Relaxed surfaces of CsSc8Te10 (Pmm2)

Miller indices refer to the conventional cell with roughly a = 4.2 Å, b = 19.5 Å, c = 7.2 Å. A slab's termination, or an adsorbate's site, needn't be the most stable one. Unless it was free, the lattice is the bulk crystal's, which may come from another functional.

A (010) slab (2 Cs, 16 Sc and 20 Te atoms), relaxed in r2SCAN:
38
Lattice="7.2353 0 0 0 8.418 0 0 0 35.8125" pbc="T T F"
Cs 2.387 0 8.536
Te 4.812 4.209 11.113
Te 4.865 0 11.153
Te 1.187 2.137 11.164
Te 1.187 6.281 11.164
Sc 0.027 0 12.711
Sc 3.634 2.125 12.679
Sc 7.188 4.209 12.703
Sc 3.634 6.293 12.679
Te 2.431 0 14.503
Te 6.033 2.102 14.514
Te 2.411 4.209 14.506
Te 6.033 6.316 14.514
Sc 0.009 0 16.196
Sc 3.616 2.109 16.199
Sc 7.234 4.209 16.2
Sc 3.616 6.309 16.199
Te 4.82 0 17.904
Te 1.201 2.104 17.906
Te 4.82 4.209 17.909
Te 1.201 6.313 17.906
Sc 7.234 0 19.612
Sc 3.616 2.1 19.613
Sc 0.009 4.209 19.616
Sc 3.616 6.318 19.613
Te 2.411 0 21.307
Te 6.033 2.107 21.299
Te 2.431 4.209 21.309
Te 6.033 6.31 21.299
Sc 7.188 0 23.109
Sc 3.634 2.084 23.133
Sc 0.027 4.209 23.102
Sc 3.634 6.334 23.133
Te 1.187 2.072 24.648
Te 1.187 6.346 24.648
Te 4.812 0 24.699
Te 4.865 4.209 24.659
Cs 2.387 4.209 27.276

A (010) slab with Cs beyond the crystal's formula (2 Cs, 8 Sc and 10 Te atoms), relaxed in r2SCAN:
20
Lattice="4.209 0 0 0 7.2353 0 0 0 35.8125" pbc="T T F"
Cs 0 2.357 8.524
Te 0 4.858 11.126
Te 2.104 1.172 11.182
Sc 2.104 3.647 12.707
Sc 0 7.217 12.762
Te 0 2.425 14.5
Te 2.104 6.033 14.521
Sc 0 0.006 16.189
Sc 2.104 3.616 16.189
Te 2.104 1.204 17.906
Te 0 4.819 17.906
Sc 0 0.006 19.623
Sc 2.104 3.616 19.624
Te 0 2.425 21.312
Te 2.104 6.033 21.292
Sc 2.104 3.647 23.105
Sc 0 7.217 23.051
Te 2.104 1.172 24.63
Te 0 4.858 24.686
Cs 0 2.357 27.289
